Relaxed point defects in TiO2 (P42/mnm)

Each is one defect in a periodic cell, named by the atoms that it adds and removes. Nearby atoms may have rearranged, and its site needn't be the most stable one. Unless it was free, the lattice is the bulk crystal's, which may come from another functional.

One interstitial F atom (FO48Ti24, net moment 1 μB), relaxed in r2SCAN with the lattice free:
73
Lattice="9.1969 0.0029 0.018 -4.5823 -4.5864 8.8888 0.0292 -18.3967 17.7655" pbc="T T T"
O 0.902 -0.918 1.455
O 5.441 -0.823 1.492
O 8.3 -3.696 4.428
O 3.74 -3.68 4.463
Ti 2.294 -2.3 4.469
O 3.218 -6.016 5.924
O 7.833 -6.011 5.948
Ti -0.061 -4.569 5.874
Ti 4.628 -4.633 5.949
O 1.415 -3.188 5.913
O 6.01 -3.188 5.937
Ti 2.316 -6.993 7.429
Ti 6.934 -6.924 7.428
O 0.936 -5.492 7.362
O 5.536 -5.49 7.424
O -1.275 -6.217 8.804
Ti 0.16 -4.657 8.77
O 1.404 -7.789 8.895
O 5.998 -7.801 8.908
O 3.192 -5.992 8.897
Ti 4.58 -4.592 8.911
Ti -2.268 -6.936 10.311
O 0.943 -10.095 10.377
O 5.547 -10.095 10.38
O -0.88 -8.332 10.363
O 3.717 -8.303 10.371
Ti 2.383 -6.942 10.388
O 3.237 -10.588 11.824
Ti 4.696 -9.216 11.834
O -3.152 -7.802 11.844
O -1.471 -10.461 11.926
Ti 0.004 -9.127 11.868
O 1.41 -7.753 11.852
O 3.796 -12.891 13.339
Ti 2.356 -11.448 13.306
O 0.938 -10.094 13.328
O 5.491 -10.104 13.342
O -0.896 -12.911 13.402
Ti -2.263 -11.462 13.367
O 3.226 -15.212 14.775
O 7.826 -15.221 14.825
Ti 4.576 -13.782 14.821
Ti 0.066 -13.705 14.811
O 1.437 -12.398 14.791
O 6.024 -12.387 14.854
Ti 2.27 -16.146 16.296
Ti 6.967 -16.081 16.262
O 0.958 -14.659 16.289
O 5.551 -14.705 16.313
O 3.707 -12.979 16.282
O -0.869 -12.904 16.318
O 1.287 -16.883 17.709
O 6.006 -17.012 17.788
O 3.26 -15.259 17.779
O -1.345 -15.229 17.768
Ti 0.047 -13.891 17.775
Ti 4.657 -13.889 17.797
F 3.099 -17.99 18.654
O -0.858 -17.511 19.245
Ti -2.281 -16.152 19.291
Ti 2.407 -16.161 19.274
O 4.094 -16.802 19.891
O -1.37 -19.793 20.716
O 3.244 -19.773 20.717
Ti 0.104 -18.394 20.741
O 1.471 -17.01 20.728
Ti 4.631 -18.488 20.804
O -2.979 -17.054 20.815
Ti -2.22 -20.673 22.209
O -3.665 -19.275 22.226
O 0.954 -19.307 22.197
O -0.85 -22.107 25.127
O 3.717 -22.13 25.162

One interstitial Zn atom (O48Ti24Zn, net moment 1.3 μB), relaxed in r2SCAN with the lattice free:
73
Lattice="9.2447 0.0153 0 -4.6146 4.6628 8.8532 -18.4893 -0.0305 17.7065" pbc="T T T"
O 8.231 0.758 1.471
O 1.389 1.501 2.867
O 5.979 1.438 2.995
O -0.898 0.879 4.395
O 3.694 0.871 4.419
Ti -4.604 0.067 5.878
O -3.213 1.431 5.896
O 1.387 1.439 5.878
Ti -2.283 2.344 7.3
Ti 2.296 2.318 7.3
O -5.554 0.889 7.364
O -0.915 0.902 7.359
O -3.677 3.757 7.364
O 0.929 3.76 7.359
Ti 0.004 0.067 8.797
Ti -4.56 0.165 8.831
O -3.229 1.477 8.83
O -6.002 3.169 8.83
Ti -4.672 4.481 8.831
Ti 0.009 4.594 8.797
O 1.385 1.434 8.853
O -1.372 3.227 8.853
O -5.545 0.899 10.324
O -0.932 0.906 10.324
Ti -6.994 2.299 10.324
Ti -2.237 2.347 10.324
O -3.686 3.747 10.324
O 0.945 3.756 10.324
Ti -4.56 0.166 11.818
O -7.86 1.419 11.796
O -3.229 1.477 11.819
O -6.002 3.169 11.819
O -1.372 3.227 11.796
Ti -4.672 4.481 11.818
Ti -9.24 0.052 11.851
Ti 0.009 4.594 11.851
O -10.16 0.887 13.29
O -5.554 0.889 13.285
Ti -11.527 2.329 13.349
Ti -6.949 2.302 13.349
O -8.316 3.744 13.29
O -3.677 3.757 13.285
Ti -13.849 0.052 14.771
O -12.457 1.416 14.753
O -7.857 1.424 14.771
O -10.619 3.207 14.771
O -6.019 3.215 14.753
Ti -4.627 4.579 14.771
O -14.795 0.84 16.23
O -12.926 3.776 16.23
O -10.142 0.864 16.254
Ti -11.422 2.313 16.275
Ti -7.054 2.318 16.275
O -8.334 3.767 16.254
O -12.51 1.408 17.654
O -15.21 3.208 17.654
O -7.856 1.486 17.782
O -10.621 3.145 17.782
O -14.705 0.881 19.178
Ti -15.829 2.332 19.178
Ti -11.892 2.284 19.178
Zn -9.238 2.315 19.178
O -13.016 3.735 19.178
O -8.217 3.904 19.178
O -10.621 3.145 20.573
O -15.21 3.208 20.701
Ti -20.667 2.297 22.08
Ti -16.299 2.303 22.08
O -17.578 3.751 22.101
O -12.926 3.776 22.125
O -19.863 3.192 23.585
O -15.263 3.199 23.602
Ti -13.872 4.564 23.585

One interstitial C atom (CO48Ti24, net moment 1.5 μB), relaxed in r2SCAN with the lattice free:
73
Lattice="9.1817 0.0057 -0.003 -4.5907 4.7097 8.8334 -18.3691 -0.0123 17.6705" pbc="T T T"
O 3.731 0.641 1.474
O 3.643 0.842 4.389
O -0.933 0.909 4.364
Ti 0.006 0.12 5.823
O 1.355 1.459 5.845
Ti -4.702 0.034 5.869
O -3.254 1.487 5.872
O -5.521 0.903 7.339
O -0.947 0.933 7.326
Ti -2.341 2.343 7.317
Ti 2.341 2.346 7.264
O 0.958 3.809 7.314
O -3.649 3.871 7.394
Ti 0.028 0.188 8.784
O -3.24 1.477 8.817
O 1.376 1.485 8.83
O -5.945 3.243 8.836
O -1.351 3.201 8.825
Ti 0.049 4.511 8.791
Ti -4.658 4.623 8.832
O -5.544 0.907 10.312
O -0.94 0.939 10.306
Ti -6.801 2.298 10.266
Ti -2.343 2.369 10.309
O -3.695 3.777 10.316
O 0.997 3.76 10.309
Ti -9.196 0.18 11.833
O -7.801 1.482 11.796
O -3.234 1.472 11.803
O -5.961 3.22 11.805
O -1.354 3.206 11.793
Ti 0.065 4.503 11.816
Ti -4.693 4.608 11.793
O -3.668 3.856 13.231
O -10.114 0.947 13.298
O -5.532 0.902 13.276
Ti -6.877 2.281 13.282
Ti -2.348 2.361 13.3
O -8.228 3.799 13.301
O -12.435 1.476 14.746
O -10.584 3.258 14.747
Ti -13.881 0.021 14.75
Ti -9.2 0.084 14.8
O -7.79 1.489 14.779
O -5.957 3.252 14.757
O -14.721 0.829 16.235
Ti -11.61 2.443 16.232
Ti -6.847 2.492 16.166
O -8.256 3.79 16.226
O -12.831 3.889 16.176
O -10.101 0.917 16.258
O -15.003 3.279 17.572
O -12.548 1.544 17.727
O -10.583 3.252 17.687
Ti -9.128 4.687 17.697
O -17.034 1.465 18.016
O -10.214 0.83 19.149
Ti -11.358 2.299 19.143
O -12.976 3.821 19.138
O -8.303 3.946 19.141
C -16.527 1.817 19.153
Ti -14.461 2.446 19.154
O -17.032 1.465 20.291
O -12.564 1.553 20.555
O -10.582 3.247 20.601
Ti -9.113 4.68 20.589
O -14.99 3.305 20.71
Ti -16.052 2.442 22.114
Ti -11.617 2.461 22.055
O -17.449 3.787 22.071
O -12.816 3.907 22.112
O -19.766 3.247 23.546
O -15.089 3.29 23.524
